Relaxed structures: Im-3m K(100) on Fm-3m ThP(100)

5 cells of K(100) on 8 of ThP(100), with [012] along [001]; the film is strained by −1.3% and −1.3% in the plane and +2.6% along its normal. The learned potential PET-MAD placed the film on the substrate, for up to three pairs of terminations. DFT then relaxed up to 6 Å on each side of the interface, with the rest of the substrate held and the rest of the film rigid, and the same atoms of each slab alone.

The interface (K25P32Th32), relaxed in r2SCAN+rVV10:
89
Lattice="8.2794 8.2794 0 -8.2794 8.2794 0 0 0 35.84" pbc="T T F"
P -4.13 4.136 6.567
P 0.01 4.136 6.567
P -8.27 8.276 6.567
P -4.13 8.276 6.567
P 0.01 8.276 6.567
P 4.149 8.276 6.567
P -4.13 12.415 6.567
P 0.01 12.415 6.567
Th -2.062 2.066 6.773
Th -6.202 6.206 6.773
Th -2.062 6.206 6.773
Th 2.078 6.206 6.773
Th -6.202 10.346 6.773
Th -2.062 10.346 6.773
Th 2.078 10.346 6.773
Th -2.062 14.485 6.773
P -2.067 2.07 9.549
P -6.207 6.209 9.549
P -2.067 6.209 9.549
P 2.072 6.209 9.549
P -6.207 10.349 9.549
P -2.067 10.349 9.549
P 2.072 10.349 9.549
P -2.067 14.489 9.549
Th -4.137 4.141 9.56
Th 0.003 4.141 9.56
Th -8.277 8.28 9.56
Th -4.137 8.28 9.56
Th 0.003 8.28 9.56
Th 4.143 8.28 9.56
Th -4.137 12.42 9.56
Th 0.003 12.42 9.56
P -4.143 4.148 12.443
Th 2.071 10.348 12.442
P -0.007 12.414 12.445
P -0.005 0.007 12.465
Th -2.067 2.085 12.455
Th 2.072 2.072 12.451
P 0.007 4.149 12.466
Th -2.07 6.21 12.467
Th 2.087 6.209 12.454
P -4.144 8.272 12.471
P 0.005 8.27 12.451
P 4.151 8.283 12.45
Th -2.07 10.334 12.456
P -4.128 12.415 12.474
Th -2.066 14.489 12.467
Th 2.056 14.491 12.455
Th 0.046 8.252 15.229
Th 4.175 8.326 15.227
Th -0.014 12.366 15.217
Th 4.087 12.44 15.212
Th -0.027 0.041 15.256
Th 0.036 4.174 15.258
Th -4.176 8.246 15.266
Th -4.1 12.389 15.274
P 2.073 2.075 15.443
P -2.073 2.141 15.496
P 2.138 6.216 15.476
P -2.062 10.284 15.489
P 2.075 10.341 15.468
P -2.057 14.488 15.544
P 2.001 14.484 15.499
P -2.075 6.206 15.551
K -2.345 3.92 18.504
K 0.016 14.238 18.517
K 3.351 6.534 18.558
K -1.821 8.832 18.558
K 1.966 2.09 18.662
K 1.996 10.478 20.451
K -4.8 6.958 21.208
K 6.717 8.835 21.256
K -2.97 12.022 21.321
K 0.287 5.561 21.391
K 1.893 2.141 23.775
K -3.075 3.797 23.775
K 3.549 7.109 23.775
K -1.419 8.764 23.775
K 0.237 13.732 23.775
K 0.243 5.45 26.444
K -4.724 7.106 26.444
K 6.867 8.762 26.444
K 1.899 10.418 26.444
K -3.069 12.074 26.444
K 1.913 2.141 29.244
K -3.054 3.797 29.244
K 3.569 7.109 29.244
K -1.398 8.765 29.244
K 0.257 13.733 29.244

The strained slab of Im-3m K(100) alone (K25), relaxed in r2SCAN+rVV10:
25
Lattice="8.2794 8.2794 0 -8.2794 8.2794 0 0 0 24" pbc="T T F"
K 1.914 2.13 6.528
K -3.066 3.784 6.53
K 3.571 7.105 6.53
K -1.399 8.762 6.527
K 0.254 13.717 6.527
K 0.235 5.44 9.322
K -4.729 7.098 9.325
K 6.866 8.751 9.325
K 1.895 10.41 9.329
K -3.073 12.066 9.327
K 1.889 2.129 12.004
K -3.079 3.785 12.004
K 3.545 7.097 12.004
K -1.423 8.753 12.004
K 0.233 13.721 12.004
K 0.239 5.439 14.673
K -4.728 7.095 14.673
K 6.863 8.751 14.673
K 1.895 10.406 14.673
K -3.073 12.062 14.673
K 1.909 2.13 17.474
K -3.058 3.786 17.474
K 3.565 7.098 17.474
K -1.402 8.753 17.474
K 0.253 13.721 17.474
